Relaxed crystal structures

RbNdMo2O8 (Pbcn), relaxed in r2SCAN:
{"group": "Pbcn", "cell": {"a": 5.184, "b": 19.056, "c": 8.261}, "sites": [["Rb", "4c", 0, 0.2299, 0.25], ["Nd", "4c", 0, 0.9933, 0.25], ["Mo", "8d", 0.0197, 0.3995, 0.5158], ["O", "8d", 0.1034, 0.3156, 0.9748], ["O", "8d", 0.2348, 0.4091, 0.683], ["O", "8d", 0.2205, 0.4015, 0.3431], ["O", "8d", 0.2452, 0.4629, 0.0011]]}

Nd2MgNiO6 (P21/c), relaxed in r2SCAN:
{"group": "P2_1/n", "cell": {"a": 5.412, "b": 5.405, "c": 7.631, "beta": 90.35}, "sites": [["Nd", "4e", 0.9922, 0.0343, 0.2505], ["Ni", "2b", 0.5, 0, 0], ["Mg", "2c", 0, 0.5, 0], ["O", "4e", 0.0711, 0.4891, 0.2607], ["O", "4e", 0.7093, 0.2703, 0.039], ["O", "4e", 0.7322, 0.2886, 0.4617]]}

Nd8V7SiO32 (Pmm2), relaxed in r2SCAN:
{"group": "Pmm2", "cell": {"a": 14.691, "b": 7.346, "c": 6.426}, "sites": [["Si", "1a", 0, 0, 1.0022], ["V", "1c", 0.5, 0, 0], ["V", "2f", 0.2492, 0.5, 0.5008], ["V", "1b", 0, 0.5, 0.2563], ["V", "1d", 0.5, 0.5, 0.2497], ["V", "2e", 0.2499, 0, 0.7486], ["Nd", "1a", 0, 0, 0.5023], ["Nd", "1c", 0.5, 0, 0.4993], ["Nd", "2f", 0.25, 0.5, 0.0008], ["Nd", "1b", 0, 0.5, 0.7593], ["Nd", "1d", 0.5, 0.5, 0.7497], ["Nd", "2e", 0.2476, 0, 0.247], ["O", "2e", 0.0868, 0, 0.1605], ["O", "2g", 0, 0.174, 0.844], ["O", "2e", 0.4099, 0, 0.1681], ["O", "2h", 0.5, 0.1796, 0.8306], ["O", "4i", 0.2491, 0.3203, 0.3319], ["O", "2f", 0.1597, 0.5, 0.6711], ["O", "2f", 0.3394, 0.5, 0.6682], ["O", "2g", 0, 0.3205, 0.4254], ["O", "2f", 0.0898, 0.5, 0.0873], ["O", "2h", 0.5, 0.3206, 0.4186], ["O", "2f", 0.4101, 0.5, 0.0809], ["O", "4i", 0.2502, 0.1797, 0.9174], ["O", "2e", 0.1597, 0, 0.5801], ["O", "2e", 0.3392, 0, 0.5793]]}

Nd6GeV5O24 (Imm2), relaxed in r2SCAN:
{"group": "Imm2", "cell": {"a": 22.089, "b": 7.362, "c": 6.457}, "sites": [["Ge", "2a", 0, 0, 0.0007], ["V", "4c", 0.3332, 0, 0], ["V", "2b", 0, 0.5, 0.2472], ["V", "4c", 0.1672, 0, 0.7515], ["Nd", "2a", 0, 0, 0.5005], ["Nd", "4c", 0.3332, 0, 0.4999], ["Nd", "2b", 0, 0.5, 0.7491], ["Nd", "4c", 0.1662, 0, 0.2506], ["O", "4c", 0.0607, 0, 0.1752], ["O", "4d", 0, 0.182, 0.8259], ["O", "4c", 0.2736, 0, 0.1685], ["O", "4c", 0.393, 0, 0.1681], ["O", "8e", 0.3334, 0.1792, 0.8315], ["O", "4d", 0, 0.3206, 0.4148], ["O", "4c", 0.4401, 0, 0.5794], ["O", "8e", 0.1674, 0.1794, 0.9197], ["O", "4c", 0.1071, 0, 0.5854], ["O", "4c", 0.2266, 0, 0.5817]]}

Nd8V7SiO32 (I222), relaxed in r2SCAN:
{"group": "I222", "cell": {"a": 10.392, "b": 20.766, "c": 6.427}, "sites": [["Si", "2a", 0, 0, 0], ["V", "2d", 0, 0.5, 0], ["V", "4h", 0.5, 0.2493, 0], ["V", "8k", 0.2491, 0.1248, 0.7483], ["Nd", "2c", 0, 0, 0.5], ["Nd", "2b", 0.5, 0, 0], ["Nd", "4g", 0, 0.2509, 0], ["Nd", "8k", 0.2469, 0.1239, 0.2466], ["O", "8k", 0.0867, 0.0434, 0.1584], ["O", "8k", 0.0901, 0.5448, 0.1689], ["O", "8k", 0.5895, 0.2944, 0.1695], ["O", "8k", 0.4099, 0.2043, 0.168], ["O", "8k", 0.3387, 0.1695, 0.5792], ["O", "8k", 0.1591, 0.0799, 0.579], ["O", "8k", 0.1598, 0.1701, 0.9168], ["O", "8k", 0.3393, 0.08, 0.9169]]}

Nd8SiO4(AsO4)7 (I222), relaxed in r2SCAN:
{"group": "I222", "cell": {"a": 10.305, "b": 20.609, "c": 6.443}, "sites": [["Si", "2a", 0, 0, 0], ["As", "2d", 0, 0.5, 0], ["As", "4h", 0.5, 0.2495, 0], ["As", "8k", 0.2495, 0.1249, 0.7504], ["Nd", "2c", 0, 0, 0.5], ["Nd", "2b", 0.5, 0, 0], ["Nd", "4g", 0, 0.2507, 0], ["Nd", "8k", 0.248, 0.1243, 0.2493], ["O", "8k", 0.0872, 0.0436, 0.1588], ["O", "8k", 0.0895, 0.5444, 0.1674], ["O", "8k", 0.5888, 0.2943, 0.1676], ["O", "8k", 0.4107, 0.205, 0.1674], ["O", "8k", 0.3383, 0.1692, 0.5818], ["O", "8k", 0.1599, 0.0802, 0.5835], ["O", "8k", 0.1607, 0.1698, 0.9175], ["O", "8k", 0.3391, 0.0805, 0.9174]]}

Nd10SiO4(AsO4)9 (I-4), relaxed in r2SCAN:
{"group": "I-4", "cell": {"a": 16.296, "c": 6.446}, "sites": [["Si", "2a", 0, 0, 0], ["As", "2d", 0, 0.5, 0.75], ["As", "8g", 0.3994, 0.8, 0], ["As", "8g", 0.1999, 0.9005, 0.7504], ["Nd", "2b", 0, 0, 0.5], ["Nd", "2c", 0, 0.5, 0.25], ["Nd", "8g", 0.3993, 0.8002, 0.4997], ["Nd", "8g", 0.1987, 0.9011, 0.2493], ["O", "8g", 0.0698, 0.9653, 0.1588], ["O", "8g", 0.4707, 0.7641, 0.1674], ["O", "8g", 0.3281, 0.8357, 0.1672], ["O", "8g", 0.4352, 0.8713, 0.8325], ["O", "8g", 0.3641, 0.7285, 0.8323], ["O", "8g", 0.0712, 0.4642, 0.5825], ["O", "8g", 0.2708, 0.865, 0.5818], ["O", "8g", 0.1282, 0.9362, 0.5835], ["O", "8g", 0.2358, 0.9717, 0.9175], ["O", "8g", 0.1645, 0.8289, 0.9174]]}

Nd10SiO4(AsO4)9 (I-4), relaxed in r2SCAN:
{"group": "I-4", "cell": {"a": 11.434, "c": 11.635}, "sites": [["Si", "2a", 0, 0, 0], ["As", "2d", 0, 0.5, 0.75], ["As", "8g", 0.4006, 0.8003, 0], ["As", "8g", 0.2002, 0.9007, 0.7492], ["Nd", "2b", 0, 0, 0.5], ["Nd", "2c", 0, 0.5, 0.25], ["Nd", "8g", 0.4013, 0.7976, 0.5001], ["Nd", "8g", 0.2001, 0.9008, 0.2496], ["O", "8g", 0.1228, 0.0015, 0.0731], ["O", "8g", 0.5261, 0.8052, 0.0772], ["O", "8g", 0.275, 0.7957, 0.0777], ["O", "8g", 0.4047, 0.6747, 0.9226], ["O", "8g", 0.3949, 0.9255, 0.9222], ["O", "8g", 0.1254, 0.5048, 0.6725], ["O", "8g", 0.3257, 0.904, 0.672], ["O", "8g", 0.0743, 0.8954, 0.6724], ["O", "8g", 0.2033, 0.7759, 0.8279], ["O", "8g", 0.1965, 0.0267, 0.8253]]}

Nd10SiO4(AsO4)9 (I-4), relaxed in r2SCAN:
{"group": "I-4", "cell": {"a": 5.112, "c": 58.191}, "sites": [["Si", "2a", 0, 0, 0], ["As", "4e", 0, 0, 0.1999], ["As", "4e", 0, 0, 0.4002], ["As", "4f", 0, 0.5, 0.05], ["As", "4f", 0, 0.5, 0.6499], ["As", "2c", 0, 0.5, 0.25], ["Nd", "2b", 0, 0, 0.5], ["Nd", "4e", 0, 0, 0.0998], ["Nd", "4e", 0, 0, 0.3001], ["Nd", "4f", 0, 0.5, 0.1499], ["Nd", "4f", 0, 0.5, 0.5494], ["Nd", "2d", 0, 0.5, 0.75], ["O", "8g", 0.2452, 0.1252, 0.0146], ["O", "8g", 0.2461, 0.1352, 0.2154], ["O", "8g", 0.1352, 0.7539, 0.1844], ["O", "8g", 0.2458, 0.1352, 0.4158], ["O", "8g", 0.1351, 0.7539, 0.3847], ["O", "8g", 0.2478, 0.6296, 0.0345], ["O", "8g", 0.1339, 0.2516, 0.0653], ["O", "8g", 0.2461, 0.6352, 0.6344], ["O", "8g", 0.1353, 0.2538, 0.6654], ["O", "8g", 0.2462, 0.6352, 0.2345]]}
